Relaxed point defects in Ag3Hg2In3Te8 (P-4)

Each is one defect in a periodic cell, named by the atoms that it adds and removes. Nearby atoms may have rearranged, and its site needn't be the most stable one. Unless it was free, the lattice is the bulk crystal's, which may come from another functional.

One interstitial Ni atom (Ag12Hg8In12NiTe32, charge +1, atomic moments summing to 0.9 μB), loosely relaxed in r2SCAN+rVV10:
65
Lattice="-12.9762 0 0 0 -12.9762 0 -6.4881 -6.4881 12.8303" pbc="T T T"
In -9.877 -9.828 0.043
In -9.732 -3.274 0
Ag -6.51 -0.012 0.001
Ni -7.397 -10.465 0.692
Te -4.909 -11.319 1.528
Te -8.022 -8.071 1.453
Te -11.495 -11.43 1.633
Te -1.605 -8.103 1.572
Te -11.36 -4.92 1.598
Te -4.904 -4.88 1.597
Te -8.096 -1.624 1.594
Te -1.622 -1.632 1.596
Ag -6.5 -9.693 3.118
Ag -12.973 -3.265 3.133
In -9.75 -12.988 3.192
In -3.287 -13.019 3.206
Ag -13.045 -9.734 3.168
In -9.751 -6.561 3.217
In -3.273 -6.521 3.186
Ag -6.514 -3.263 3.155
Te -8.09 -11.324 4.727
Te -14.59 -4.865 4.726
Te -8.074 -4.91 4.738
Te -11.405 -14.62 4.753
Te -4.945 -14.629 4.768
Te -14.636 -11.339 4.755
Te -11.41 -8.175 4.763
Te -4.919 -8.147 4.776
Hg -9.725 -3.247 6.348
Hg -12.998 -12.949 6.384
Hg -6.489 -12.926 6.408
Hg -9.738 -9.75 6.413
Hg -3.264 -9.726 6.449
Hg -12.976 -6.449 6.38
Hg -3.256 -3.256 6.375
Hg -6.499 -6.49 6.453
Te -14.62 -14.579 8.03
Te -8.109 -14.589 8.02
Te -11.288 -4.919 8.037
Te -11.342 -11.39 8.072
Te -4.834 -11.403 8.103
Te -14.594 -8.059 8.058
Te -8.136 -8.104 8.082
Te -4.808 -4.916 8.087
In -12.905 -16.184 9.535
In -6.482 -16.229 9.601
Ag -9.664 -12.953 9.603
In -12.975 -9.721 9.623
In -6.486 -9.741 9.635
Ag -16.201 -13.017 9.661
Ag -16.245 -6.566 9.684
Ag -9.747 -6.52 9.669
Te -8.1 -17.88 11.21
Te -14.531 -17.829 11.206
Te -17.84 -14.601 11.24
Te -11.326 -14.537 11.16
Te -14.594 -11.379 11.215
Te -8.077 -11.401 11.252
Te -17.869 -8.101 11.279
Te -11.372 -8.089 11.266
In -9.704 -16.177 12.744
Ag -12.885 -12.91 12.72
Ag -19.438 -12.997 12.822
In -9.733 -9.765 12.824
Ag -6.558 -6.525 12.801

One interstitial Ni atom (Ag12Hg8In12NiTe32, charge +3, atomic moments summing to 0.9 μB), loosely relaxed in r2SCAN+rVV10:
65
Lattice="-12.9762 0 0 0 -12.9762 0 -6.4881 -6.4881 12.8303" pbc="T T T"
Ag -6.457 -6.504 0.015
Ag 0.001 -6.52 0
In -9.736 -3.237 0.001
Ag -12.954 -0.064 0.027
Te -4.964 -11.339 1.517
Te -8.094 -8.124 1.576
Te -1.575 -8.129 1.594
Te -11.383 -4.902 1.566
Te -4.859 -4.853 1.575
Te -8.063 -1.649 1.609
Te -11.383 -11.445 1.678
Te -1.505 -1.637 1.735
Ni -13.811 -12.218 2.451
Ag -6.525 -9.751 3.146
In -3.38 -12.916 3.164
Ag -12.961 -9.742 3.185
In -9.721 -6.478 3.19
In -3.219 -6.481 3.18
Ag -12.885 -3.337 3.232
Ag -6.461 -3.279 3.171
In -9.679 -13.07 3.29
Te -4.917 -8.13 4.698
Te -11.347 -14.691 4.833
Te -4.902 -14.611 4.766
Te -14.5 -11.424 4.781
Te -8.071 -11.34 4.783
Te -11.387 -8.128 4.755
Te -14.561 -4.868 4.784
Te -8.065 -4.856 4.773
Hg -16.205 -16.203 6.397
Hg -6.487 -12.961 6.444
Hg -9.749 -9.734 6.404
Hg -3.336 -9.616 6.445
Hg -12.955 -6.471 6.434
Hg -6.468 -6.484 6.417
Hg -12.888 -13.037 6.509
Hg -9.684 -3.294 6.488
Te -8.123 -8.085 8.042
Te -14.617 -14.585 8.092
Te -8.107 -14.568 8.103
Te -11.273 -11.399 8.114
Te -4.792 -11.403 8.08
Te -14.576 -8.11 8.067
Te -11.309 -4.934 8.119
Te -4.803 -4.909 8.052
In -6.472 -16.264 9.613
In -6.482 -9.726 9.602
Ag -16.193 -6.519 9.637
In -12.978 -16.242 9.651
Ag -16.183 -12.986 9.697
Ag -9.681 -12.985 9.722
In -12.961 -9.772 9.654
Ag -9.673 -6.509 9.682
Te -17.877 -14.558 11.214
Te -11.357 -14.568 11.239
Te -17.847 -8.063 11.224
Te -11.364 -8.045 11.229
Te -14.618 -17.901 11.252
Te -8.059 -17.907 11.271
Te -14.572 -11.398 11.283
Te -8.053 -11.367 11.27
In -16.248 -16.192 12.777
In -9.715 -16.223 12.807
In -9.73 -9.697 12.778
Ag -13.021 -6.531 12.809

One interstitial Ni atom (Ag24Hg16In24NiTe64), relaxed in r2SCAN+rVV10:
129
Lattice="0 12.9762 -12.8303 12.9762 0 -12.8303 -12.9762 0 -12.8303" pbc="T T T"
Te 1.6 11.355 -33.727
Hg -0.001 6.495 -32.061
Hg -3.246 9.747 -32.073
Hg 3.225 9.736 -32.072
Hg 6.495 12.971 -32.038
Te 1.645 8.073 -30.395
Te -1.652 11.397 -30.4
Te 4.834 11.382 -30.401
In -0.008 9.732 -28.857
In 6.477 9.722 -28.858
In 0.025 3.244 -28.832
Ag -3.234 6.492 -28.795
Ag 3.223 6.463 -28.786
In -6.486 9.751 -28.847
Ag -3.274 12.968 -28.792
Ag 9.718 12.955 -28.816
Te 1.649 4.838 -27.189
Te -1.609 8.097 -27.226
Te 4.869 8.078 -27.245
Te -4.944 11.429 -27.199
Te 1.599 11.381 -27.237
Te 8.081 11.373 -27.241
In -3.244 3.246 -25.658
Ag 0.01 6.472 -25.678
In 3.24 9.732 -25.663
In 9.711 9.718 -25.664
In -3.272 9.758 -25.678
In 3.282 3.201 -25.564
Te 1.471 1.515 -24.117
Te -1.594 4.877 -24.074
Te -4.909 8.112 -24.08
Te 1.592 8.095 -24.076
Te 8.071 8.089 -24.068
Te 11.356 11.333 -24.057
Te -8.157 11.386 -24.121
Te -1.611 11.367 -24.074
Te 4.886 11.364 -24.071
Te 4.918 4.899 -24.048
Ag 0.028 3.284 -22.495
In -3.26 6.489 -22.48
In 3.255 6.505 -22.467
In 9.736 6.5 -22.458
Ag -0.015 9.726 -22.529
Ag 6.492 9.741 -22.518
Ag -6.515 9.763 -22.539
In 3.234 12.973 -22.47
In 3.248 0.09 -22.369
Te -1.58 1.645 -20.917
Te -4.912 4.852 -20.907
Te 1.614 4.86 -20.891
Te 8.09 4.867 -20.88
Te -8.1 8.146 -20.918
Te -1.607 8.128 -20.91
Te 4.91 8.137 -20.9
Te 11.391 8.137 -20.884
Te 1.573 11.333 -20.912
Te 8.083 11.345 -20.903
Te -4.924 11.353 -20.908
Te 4.924 1.69 -20.818
Hg -3.256 3.24 -19.266
Hg -6.517 6.488 -19.256
Hg -0.027 6.49 -19.253
Hg -3.277 9.726 -19.27
Hg 3.219 9.718 -19.274
Hg -0.03 12.967 -19.265
Hg -0.01 0.009 -19.241
Hg 3.235 3.274 -19.198
Hg 9.741 3.258 -19.235
Hg 6.497 6.51 -19.229
Te -4.84 1.58 -17.6
Te 1.637 1.593 -17.569
Te 8.143 1.597 -17.571
Te -8.155 4.89 -17.583
Te -1.658 4.891 -17.588
Te 4.86 4.921 -17.557
Te 11.35 4.898 -17.557
Te -4.863 8.071 -17.591
Te 1.633 8.061 -17.599
Te 8.148 8.093 -17.56
Te -1.672 11.372 -17.604
Te 4.847 11.358 -17.621
In -0.04 9.696 -16.06
Ag 3.155 12.874 -16.079
Ag 3.237 0.001 -15.97
In -6.504 3.213 -16.033
In -0.014 3.245 -16.026
In 6.493 3.245 -16.018
Ag -3.273 6.472 -15.989
Ag 3.226 6.489 -15.977
Te -8.212 1.535 -14.501
Te -1.619 1.596 -14.412
Te 4.881 1.597 -14.408
Te 11.342 1.602 -14.436
Te -4.911 4.876 -14.418
Te 1.595 4.894 -14.41
Te 8.096 4.898 -14.403
Te -1.635 8.061 -14.418
Te 4.883 8.073 -14.427
Te 1.553 11.341 -14.448
In 3.204 9.702 -12.873
Ag -0.106 12.89 -12.907
Ag -0.012 0.001 -12.833
Ag 6.482 -0.001 -12.829
Ag -6.6 0.115 -12.816
In 3.234 3.245 -12.833
In -3.255 3.252 -12.835
Ag -6.489 6.496 -12.845
Ag -0.016 6.486 -12.835
Ag 6.477 6.486 -12.829
Ni -9.262 0.682 -12.007
Te -4.912 1.633 -11.237
Te 1.586 1.611 -11.243
Te 8.08 1.611 -11.243
Te -1.607 4.879 -11.239
Te 4.881 4.875 -11.24
Te 1.575 8.094 -11.239
Ag -0.012 3.243 -9.687
Ag 6.479 3.241 -9.688
Ag -6.49 3.255 -9.654
Ag 0.008 9.739 -9.667
In -3.262 0.004 -9.646
In 9.731 0.008 -9.638
In 3.228 6.484 -9.639
Te -1.613 1.642 -8.078
Te 4.885 1.638 -8.076
Te 1.573 4.852 -8.071
Hg 6.484 0.007 -6.429
Hg 3.227 3.243 -6.43
Te 1.615 1.587 -4.778

One interstitial C atom (Ag12CHg8In12Te32, charge +2), relaxed in r2SCAN+rVV10:
65
Lattice="-12.9762 0 0 0 -12.9762 0 -6.4881 -6.4881 12.8303" pbc="T T T"
In -3.241 -3.241 0.022
Ag -12.931 -12.904 0.114
Ag -6.53 -6.555 0.113
Te -4.861 -11.419 1.509
Te -1.635 -8.056 1.53
Te -11.398 -4.858 1.517
Te -8.06 -1.64 1.534
Te -4.906 -4.887 1.602
Te -1.572 -1.606 1.61
Te -11.217 -11.165 1.72
Te -8.232 -8.331 1.728
Ag -6.265 -9.771 3.128
Ag -13.164 -9.693 3.121
In -9.72 -6.351 3.146
Ag -12.946 -3.253 3.112
Ag -6.515 -3.255 3.109
In -9.734 -13.119 3.164
In -3.24 -12.969 3.173
C -9.722 -9.741 3.161
In -3.256 -6.495 3.187
Te -8.334 -11.082 4.526
Te -11.095 -8.402 4.521
Te -4.943 -14.594 4.705
Te -14.528 -4.864 4.717
Te -11.439 -14.628 4.764
Te -14.562 -11.368 4.752
Te -4.923 -8.072 4.773
Te -8.059 -4.814 4.762
Hg -3.265 -9.736 6.259
Hg -9.744 -3.215 6.343
Hg -3.255 -3.232 6.336
Hg -12.989 -12.964 6.434
Hg -6.518 -6.445 6.436
Hg -6.212 -13.134 6.691
Hg -9.726 -9.739 6.702
Hg -13.248 -6.305 6.703
Te -14.632 -14.588 8.03
Te -4.822 -4.883 8.038
Te -8.198 -14.53 8.069
Te -4.834 -11.229 8.116
Te -14.606 -8.26 8.078
Te -8.114 -8.005 8.145
Te -11.239 -4.932 8.063
Te -11.325 -11.48 8.152
In -12.947 -16.232 9.549
Ag -16.216 -6.561 9.541
In -6.506 -16.218 9.565
Ag -16.201 -12.923 9.589
In -12.93 -9.813 9.719
In -6.516 -9.649 9.739
Ag -9.749 -13.017 9.816
Ag -9.721 -6.475 9.788
Te -14.563 -17.928 11.101
Te -17.871 -14.526 11.123
Te -8.019 -17.858 11.281
Te -11.457 -14.609 11.291
Te -14.584 -11.463 11.303
Te -8.085 -11.374 11.284
Te -11.375 -8.092 11.279
Te -17.829 -7.978 11.288
In -16.213 -16.234 12.569
In -9.725 -16.228 12.793
Ag -19.43 -13.01 12.786
In -16.218 -9.726 12.775
Ag -13.03 -6.461 12.778

One interstitial C atom (Ag12CHg8In12Te32, charge +4), loosely relaxed in r2SCAN+rVV10:
65
Lattice="-12.9762 0 0 0 -12.9762 0 -6.4881 -6.4881 12.8303" pbc="T T T"
In -3.322 -9.718 0.032
In -3.233 -3.241 0.052
Te -7.931 -8.046 1.413
Te -1.667 -7.929 1.416
Te -7.927 -1.746 1.389
Te -4.938 -11.377 1.638
Te -11.365 -4.894 1.592
Te -4.919 -4.806 1.67
Te -1.598 -1.687 1.747
Te -11.232 -11.11 1.959
In -9.68 -13.405 3.003
In -9.601 -6.51 3.015
Ag -6.634 -9.765 3.076
Ag -13.566 -9.658 3.105
In -3.294 -12.987 3.215
In -3.327 -6.537 3.175
Ag -12.924 -3.332 3.207
Ag -6.634 -3.317 3.23
C -10.352 -10.278 3.679
Te -8.656 -11.128 4.505
Te -11.183 -8.56 4.513
Te -5.011 -14.62 4.731
Te -4.988 -8.208 4.694
Te -14.606 -4.909 4.717
Te -11.376 -14.688 4.782
Te -14.603 -11.425 4.823
Te -8.148 -4.951 4.807
Hg -3.274 -9.704 6.281
Hg -6.264 -6.353 6.329
Hg -3.257 -3.206 6.33
Hg -12.913 -12.991 6.413
Hg -9.743 -3.303 6.428
Hg -6.111 -13.206 6.822
Hg -13.349 -6.218 6.764
Hg -9.824 -9.377 7.014
Te -14.586 -14.589 7.995
Te -8.168 -14.595 8.08
Te -11.3 -11.426 8.098
Te -14.635 -8.234 8.087
Te -11.285 -4.966 8.126
Te -4.753 -4.86 8.097
Te -4.812 -11.225 8.152
Te -7.922 -7.848 8.155
In -6.507 -16.261 9.622
In -12.976 -16.226 9.601
Ag -16.204 -13.006 9.559
Ag -16.169 -6.537 9.63
Ag -9.687 -12.963 9.704
In -12.926 -9.773 9.693
In -6.514 -9.66 9.756
Ag -9.649 -6.452 9.78
Te -14.567 -17.911 11.215
Te -17.853 -14.555 11.159
Te -11.356 -14.585 11.185
Te -14.565 -11.477 11.184
Te -11.298 -8.1 11.234
Te -8.104 -11.361 11.279
Te -17.79 -8.02 11.313
Te -8.06 -17.82 11.372
In -16.117 -16.11 12.672
Ag -19.347 -12.915 12.724
Ag -12.771 -12.842 12.736
In -16.202 -9.844 12.741
Ag -6.756 -6.766 12.718
Ag -12.874 -6.445 12.738

One interstitial C atom (Ag12CHg8In12Te32), loosely relaxed in r2SCAN+rVV10:
65
Lattice="-12.9762 0 0 0 -12.9762 0 -6.4881 -6.4881 12.8303" pbc="T T T"
Ag -6.618 -12.919 0.038
Ag -12.515 -12.941 0.29
Te -1.629 -8.098 1.53
Te -7.96 -7.936 1.521
Te -1.553 -1.553 1.518
Te -4.905 -11.374 1.586
Te -11.382 -4.873 1.555
Te -4.862 -4.827 1.596
Te -8.152 -1.652 1.615
C -11.259 -12.264 1.78
Te -10.646 -10.347 2.086
Ag -6.631 -9.813 3.103
Ag -13.112 -3.32 3.069
In -3.24 -13.003 3.162
In -9.712 -6.453 3.171
In -3.3 -6.539 3.178
Ag -6.503 -3.242 3.159
In -10.089 -13.387 3.268
Ag -13.1 -9.571 3.28
Te -8.274 -11.504 4.611
Te -4.908 -14.598 4.746
Te -14.539 -11.385 4.748
Te -4.985 -8.187 4.693
Te -11.39 -7.996 4.849
Te -14.63 -4.907 4.755
Te -8.078 -4.847 4.782
Te -11.574 -14.954 4.98
Hg -6.601 -12.917 6.305
Hg -9.678 -9.759 6.31
Hg -3.244 -9.71 6.311
Hg -6.494 -6.524 6.407
Hg -3.266 -3.226 6.381
Hg -12.944 -12.979 6.454
Hg -13.014 -6.383 6.524
Hg -9.72 -3.389 6.561
Te -4.906 -11.345 7.943
Te -8.13 -14.589 8.045
Te -4.843 -4.913 8.042
Te -14.623 -14.6 8.073
Te -11.298 -11.364 8.057
Te -14.655 -8.096 8.054
Te -8.176 -8.082 8.057
Te -11.289 -5.001 8.267
Ag -16.194 -12.845 9.499
In -6.534 -16.283 9.593
In -12.996 -16.248 9.649
Ag -9.736 -13.006 9.644
In -12.956 -9.709 9.595
In -6.511 -9.738 9.585
Ag -16.242 -6.499 9.659
Ag -9.591 -6.527 9.88
Te -18.008 -14.339 10.981
Te -11.326 -14.63 11.229
Te -14.559 -11.394 11.179
Te -8.149 -11.348 11.217
Te -17.873 -8.112 11.217
Te -14.704 -17.794 11.275
Te -11.449 -8.042 11.295
Te -7.861 -17.977 11.421
In -16.205 -15.749 12.503
Ag -12.83 -12.872 12.73
In -9.697 -16.318 12.785
Ag -6.533 -12.925 12.813
In -16.197 -9.758 12.772
In -9.735 -9.677 12.819

One interstitial C atom (Ag12CHg8In12Te32, charge -2), loosely relaxed in r2SCAN+rVV10:
65
Lattice="-12.9762 0 0 0 -12.9762 0 -6.4881 -6.4881 12.8303" pbc="T T T"
In -9.792 -3.307 0.027
Ag -0.072 -12.995 0.069
In -2.994 -3.294 0.103
In -9.527 -9.644 0.344
In -3.501 -9.995 0.39
Te -6.151 -11.133 1.014
Te -11.432 -11.294 1.631
Te -1.609 -8.102 1.556
Te -4.823 -4.867 1.571
Te -11.531 -4.843 1.621
Te -8.162 -1.754 1.701
Te -1.678 -1.493 1.749
Te -8.115 -7.727 1.841
In -3.61 -12.346 2.664
In -9.728 -12.861 3.177
Ag -13.035 -9.654 3.225
In -3.166 -6.469 3.185
Ag -6.294 -3.191 3.231
Ag -13.027 -3.139 3.237
Ag -6.591 -9.586 3.265
In -9.848 -6.232 3.383
Te -4.716 -14.404 4.606
Te -14.589 -11.39 4.677
Te -11.29 -14.574 4.778
Te -4.759 -8.184 4.766
Te -11.369 -8.102 4.827
Te -14.604 -4.797 4.83
Te -7.99 -4.727 4.834
Te -8.075 -11.335 4.863
Hg -13.058 -12.99 6.332
Hg -6.487 -6.599 6.312
Hg -3.365 -16.072 6.391
Hg -6.39 -13.113 6.354
Hg -16.023 -9.817 6.435
Hg -13.003 -6.462 6.429
Hg -9.549 -16.008 6.481
Hg -9.765 -9.755 6.506
Te -11.167 -4.873 7.92
Te -4.945 -4.86 7.999
Te -14.567 -14.613 8.071
Te -11.37 -11.456 8.086
Te -4.795 -11.393 8.065
Te -14.596 -8.064 8.146
Te -8.068 -8.106 8.097
Te -8.007 -14.454 8.239
In -12.836 -16.28 9.534
Ag -16.145 -12.957 9.65
Ag -16.457 -6.486 9.608
Ag -9.579 -6.321 9.624
In -6.439 -9.789 9.652
In -12.919 -9.739 9.665
In -6.45 -16.246 9.765
Ag -9.807 -12.964 9.788
Te -14.251 -18.332 10.873
Te -11.012 -8.245 11.114
Te -17.585 -14.714 11.27
Te -11.336 -14.689 11.278
Te -7.97 -11.493 11.289
Te -14.544 -11.372 11.299
Te -17.897 -8.088 11.31
Te -8.12 -17.784 11.387
C -14.305 -17.294 12.7
Ag -12.924 -7.257 12.699
Ag -19.294 -13.176 12.776
Ag -12.887 -13.025 12.795

One interstitial C atom (Ag12CHg8In12Te32, charge -4), loosely relaxed in r2SCAN+rVV10:
65
Lattice="-12.9762 0 0 0 -12.9762 0 -6.4881 -6.4881 12.8303" pbc="T T T"
Ag -0.072 -0.044 0.013
In -9.797 -3.473 0.134
In -2.994 -3.295 0.098
In -9.582 -9.615 0.317
In -3.564 -10.157 0.503
Te -6.335 -11.146 1.091
Te -1.642 -8.143 1.546
Te -11.465 -11.296 1.633
Te -4.838 -4.862 1.557
Te -8.159 -1.689 1.576
Te -11.688 -4.918 1.697
Te -1.7 -1.472 1.739
Te -8.175 -7.678 1.817
In -3.743 -12.402 2.719
In -9.633 -12.803 3.117
In -3.119 -6.446 3.149
Ag -6.337 -3.107 3.162
Ag -13.019 -9.62 3.263
Ag -6.589 -9.465 3.276
Ag -13.017 -3.049 3.266
In -9.937 -6.269 3.408
Te -11.205 -14.534 4.729
Te -4.674 -14.505 4.67
Te -14.612 -11.398 4.661
Te -4.701 -8.155 4.76
Te -14.567 -4.784 4.81
Te -8.004 -4.731 4.754
Te -8.052 -11.262 4.852
Te -11.289 -8.194 4.92
Hg -6.407 -13.114 6.276
Hg -13.01 -12.988 6.271
Hg -6.449 -6.552 6.267
Hg -12.991 -6.509 6.364
Hg -16.256 -16.171 6.492
Hg -9.493 -16.015 6.465
Hg -15.979 -9.824 6.472
Hg -9.599 -9.823 6.714
Te -11.186 -4.844 7.865
Te -4.842 -11.37 8.042
Te -4.936 -4.89 8.019
Te -14.537 -14.561 8.055
Te -11.387 -11.488 8.087
Te -8.001 -7.989 8.144
Te -7.985 -14.449 8.231
Te -14.571 -8.049 8.165
In -12.855 -16.28 9.542
Ag -16.182 -12.96 9.603
Ag -16.468 -6.517 9.639
Ag -9.601 -6.245 9.614
In -12.909 -9.774 9.677
In -6.427 -9.743 9.679
In -6.453 -16.283 9.776
Ag -9.859 -13.044 9.797
Te -14.268 -18.315 10.88
Te -10.973 -8.245 11.067
Te -7.999 -11.491 11.248
Te -14.561 -11.408 11.231
Te -11.326 -14.778 11.335
Te -17.62 -14.673 11.252
Te -8.137 -17.768 11.401
Te -17.841 -8.153 11.37
C -14.316 -17.111 12.595
Ag -12.9 -13.032 12.745
Ag -12.759 -7.167 12.716
Ag -19.376 -13.209 12.767

One interstitial C atom (Ag12CHg8In12Te32, charge -3, atomic moments summing to 0.6 μB), loosely relaxed in r2SCAN+rVV10:
65
Lattice="-12.9762 0 0 0 -12.9762 0 -6.4881 -6.4881 12.8303" pbc="T T T"
Ag -0.081 -0.029 0.035
In -9.786 -3.359 0.067
In -2.999 -3.298 0.103
In -9.608 -9.626 0.324
In -3.484 -10.102 0.487
Te -6.28 -11.133 1.057
Te -11.467 -11.299 1.647
Te -1.588 -8.067 1.572
Te -11.587 -4.856 1.633
Te -4.841 -4.859 1.577
Te -8.156 -1.71 1.648
Te -1.693 -1.484 1.743
Te -8.156 -7.723 1.818
In -3.691 -12.363 2.689
In -9.687 -12.831 3.153
In -3.138 -6.44 3.176
Ag -13.021 -3.098 3.246
Ag -6.319 -3.14 3.214
Ag -13.031 -9.62 3.258
Ag -6.603 -9.528 3.291
In -9.885 -6.234 3.38
Te -4.679 -14.449 4.635
Te -14.596 -11.397 4.664
Te -11.25 -14.559 4.757
Te -4.726 -8.169 4.759
Te -14.578 -4.782 4.828
Te -7.998 -4.726 4.804
Te -8.067 -11.309 4.87
Te -11.322 -8.125 4.87
Hg -6.397 -13.136 6.313
Hg -13.036 -12.986 6.301
Hg -6.463 -6.576 6.287
Hg -3.326 -16.109 6.433
Hg -16.009 -9.833 6.444
Hg -12.997 -6.476 6.406
Hg -9.535 -16.015 6.481
Hg -9.703 -9.776 6.594
Te -11.186 -4.858 7.915
Te -4.822 -11.389 8.048
Te -4.921 -4.887 7.986
Te -14.541 -14.592 8.068
Te -11.374 -11.475 8.087
Te -14.581 -8.071 8.147
Te -8.035 -8.06 8.109
Te -7.997 -14.458 8.23
In -12.832 -16.258 9.558
Ag -16.153 -12.951 9.621
Ag -16.459 -6.514 9.606
Ag -9.581 -6.294 9.616
In -6.439 -16.286 9.735
In -12.917 -9.764 9.671
In -6.435 -9.773 9.66
Ag -9.832 -13.01 9.793
Te -14.26 -18.332 10.858
Te -10.997 -8.249 11.091
Te -17.611 -14.691 11.238
Te -11.307 -14.745 11.33
Te -7.987 -11.492 11.267
Te -14.548 -11.392 11.283
Te -17.871 -8.115 11.33
Te -8.106 -17.772 11.364
C -14.396 -17.272 12.664
Ag -12.817 -7.203 12.727
Ag -19.319 -13.177 12.762
Ag -12.881 -13.042 12.78

One interstitial C atom (Ag12CHg8In12Te32, charge -1, atomic moments summing to 0.5 μB), loosely relaxed in r2SCAN+rVV10:
65
Lattice="-12.9762 0 0 0 -12.9762 0 -6.4881 -6.4881 12.8303" pbc="T T T"
Ag -6.569 -12.951 0.014
In -3.234 -3.228 0.015
Ag -12.616 -12.921 0.257
Te -1.686 -8.029 1.515
Te -7.956 -7.891 1.533
Te -1.574 -1.563 1.521
Te -4.914 -11.37 1.593
Te -11.382 -4.864 1.559
Te -4.89 -4.836 1.595
Te -8.079 -1.707 1.581
C -11.348 -12.357 1.804
Te -10.804 -10.375 2.098
Ag -6.636 -9.769 3.089
Ag -13.111 -3.308 3.079
In -10.073 -13.43 3.164
In -3.246 -13.007 3.167
In -9.736 -6.465 3.187
In -3.334 -6.515 3.199
Ag -6.471 -3.246 3.197
Ag -13.163 -9.466 3.264
Te -8.316 -11.46 4.535
Te -14.515 -11.373 4.709
Te -4.977 -8.192 4.721
Te -4.916 -14.573 4.777
Te -14.626 -4.909 4.768
Te -8.079 -4.851 4.785
Te -11.419 -7.961 4.891
Te -11.525 -14.972 4.973
Hg -6.665 -12.84 6.254
Hg -9.681 -9.747 6.29
Hg -3.212 -9.738 6.303
Hg -12.918 -12.993 6.399
Hg -6.495 -6.515 6.418
Hg -3.263 -3.229 6.377
Hg -12.981 -6.348 6.571
Hg -9.695 -3.388 6.582
Te -4.904 -11.357 7.929
Te -8.098 -14.577 8.048
Te -11.298 -11.369 8.04
Te -14.612 -14.587 8.05
Te -14.652 -8.092 8.052
Te -8.158 -8.097 8.061
Te -4.846 -4.902 8.058
Te -11.269 -4.969 8.31
Ag -16.216 -12.87 9.493
In -6.505 -16.244 9.627
Ag -9.726 -13 9.633
In -12.95 -9.712 9.583
In -6.469 -9.736 9.591
In -13.003 -16.222 9.651
Ag -16.254 -6.514 9.659
Ag -9.575 -6.542 9.874
Te -17.921 -14.394 11.052
Te -14.563 -11.403 11.146
Te -11.327 -14.612 11.229
Te -8.128 -11.354 11.207
Te -17.874 -8.105 11.245
Te -14.659 -17.833 11.253
Te -11.41 -8.081 11.283
Te -7.887 -17.947 11.408
In -16.172 -15.889 12.626
Ag -12.844 -12.867 12.715
In -9.711 -16.302 12.799
Ag -6.508 -12.934 12.794
In -16.181 -9.769 12.765

One interstitial C atom (Ag12CHg8In12Te32, charge +1, atomic moments summing to 0.6 μB), loosely relaxed in r2SCAN+rVV10:
65
Lattice="-12.9762 0 0 0 -12.9762 0 -6.4881 -6.4881 12.8303" pbc="T T T"
Ag -6.579 -12.92 0.037
Ag -12.58 -12.98 0.303
Te -1.637 -8.076 1.513
Te -7.959 -7.927 1.529
Te -4.908 -11.359 1.597
Te -11.389 -4.854 1.563
Te -4.858 -4.818 1.591
Te -8.113 -1.669 1.578
Te -1.569 -1.576 1.564
C -11.284 -12.296 1.758
Te -10.764 -10.386 2.04
Ag -6.668 -9.818 3.105
Ag -13.09 -3.312 3.109
In -10.016 -13.412 3.229
In -3.257 -12.991 3.171
In -3.318 -6.545 3.184
In -9.73 -6.432 3.176
Ag -6.496 -3.251 3.166
Ag -13.152 -9.517 3.312
Te -8.274 -11.524 4.626
Te -5.006 -8.199 4.692
Te -4.91 -14.601 4.752
Te -14.555 -11.375 4.753
Te -11.382 -8.002 4.847
Te -14.636 -4.913 4.751
Te -8.074 -4.848 4.78
Te -11.556 -14.891 4.964
Hg -6.568 -12.927 6.33
Hg -9.694 -9.777 6.324
Hg -3.261 -9.71 6.318
Hg -6.485 -6.52 6.409
Hg -3.266 -3.237 6.377
Hg -12.96 -12.95 6.465
Hg -13.03 -6.385 6.519
Hg -9.713 -3.376 6.541
Te -4.907 -11.337 7.979
Te -8.183 -8.077 8.045
Te -4.838 -4.916 8.046
Te -14.635 -14.592 8.064
Te -8.129 -14.585 8.055
Te -11.296 -11.371 8.073
Te -14.656 -8.101 8.051
Te -11.284 -4.998 8.235
Ag -16.218 -12.871 9.524
In -6.529 -16.288 9.588
In -12.973 -16.226 9.614
In -12.955 -9.706 9.593
In -6.529 -9.716 9.589
Ag -9.733 -13.009 9.656
Ag -16.24 -6.507 9.656
Ag -9.59 -6.514 9.859
Te -17.994 -14.383 11.049
Te -14.652 -17.825 11.244
Te -11.327 -14.626 11.234
Te -14.56 -11.402 11.171
Te -8.144 -11.345 11.215
Te -17.861 -8.099 11.233
Te -11.433 -8.038 11.281
Te -7.863 -17.975 11.424
In -16.058 -15.739 12.446
Ag -12.83 -12.864 12.731
In -9.701 -16.318 12.787
Ag -6.529 -12.901 12.814
In -16.197 -9.776 12.762
In -9.733 -9.675 12.805
